Relaxed crystal structures

Ti3SnH (P63/mmc), relaxed in r2SCAN:
{"group": "P6_3/mmc", "cell": {"a": 5.899, "c": 4.802}, "sites": [["Sn", "2c", "1/3", "2/3", 0.25], ["H", "2a", 0, 0, 0], ["Ti", "6h", 0.8337, 0.6674, 0.25]]}

LaTiSi3 (P63/mmc), relaxed in r2SCAN:
{"group": "P6_3/mmc", "cell": {"a": 6.156, "c": 5.887}, "sites": [["La", "2c", "1/3", "2/3", 0.25], ["Ti", "2a", 0, 0, 0], ["Si", "6h", 0.7979, 0.5958, 0.25]]}

SrTiGe3 (P63/mmc), relaxed in r2SCAN:
{"group": "P6_3/mmc", "cell": {"a": 6.323, "c": 6.072}, "sites": [["Sr", "2c", "1/3", "2/3", 0.25], ["Ti", "2a", 0, 0, 0], ["Ge", "6h", 0.8019, 0.6038, 0.25]]}

ThTiGe3 (P63/mmc), relaxed in r2SCAN:
{"group": "P6_3/mmc", "cell": {"a": 6.259, "c": 5.835}, "sites": [["Th", "2c", "1/3", "2/3", 0.25], ["Ti", "2a", 0, 0, 0], ["Ge", "6h", 0.8019, 0.6038, 0.25]]}

AcTiSi3 (P63/mmc), relaxed in r2SCAN:
{"group": "P6_3/mmc", "cell": {"a": 6.256, "c": 6.009}, "sites": [["Ac", "2c", "1/3", "2/3", 0.25], ["Ti", "2a", 0, 0, 0], ["Si", "6h", 0.7978, 0.5956, 0.25]]}

BaTiSe3 (P63/mmc), relaxed in r2SCAN:
{"group": "P6_3/mmc", "cell": {"a": 7.082, "c": 6.05}, "sites": [["Ba", "2c", "1/3", "2/3", 0.25], ["Ti", "2a", 0, 0, 0], ["Se", "6h", 0.832, 0.664, 0.25]]}

YTiSi3 (P63/mmc), relaxed in r2SCAN:
{"group": "P6_3/mmc", "cell": {"a": 6.032, "c": 5.733}, "sites": [["Y", "2c", "1/3", "2/3", 0.25], ["Ti", "2a", 0, 0, 0], ["Si", "6h", 0.7981, 0.5962, 0.25]]}

LaTiSn3 (P63/mmc), relaxed in r2SCAN:
{"group": "P6_3/mmc", "cell": {"a": 6.906, "c": 6.2}, "sites": [["La", "2c", "1/3", "2/3", 0.25], ["Ti", "2a", 0, 0, 0], ["Sn", "6h", 0.808, 0.616, 0.25]]}
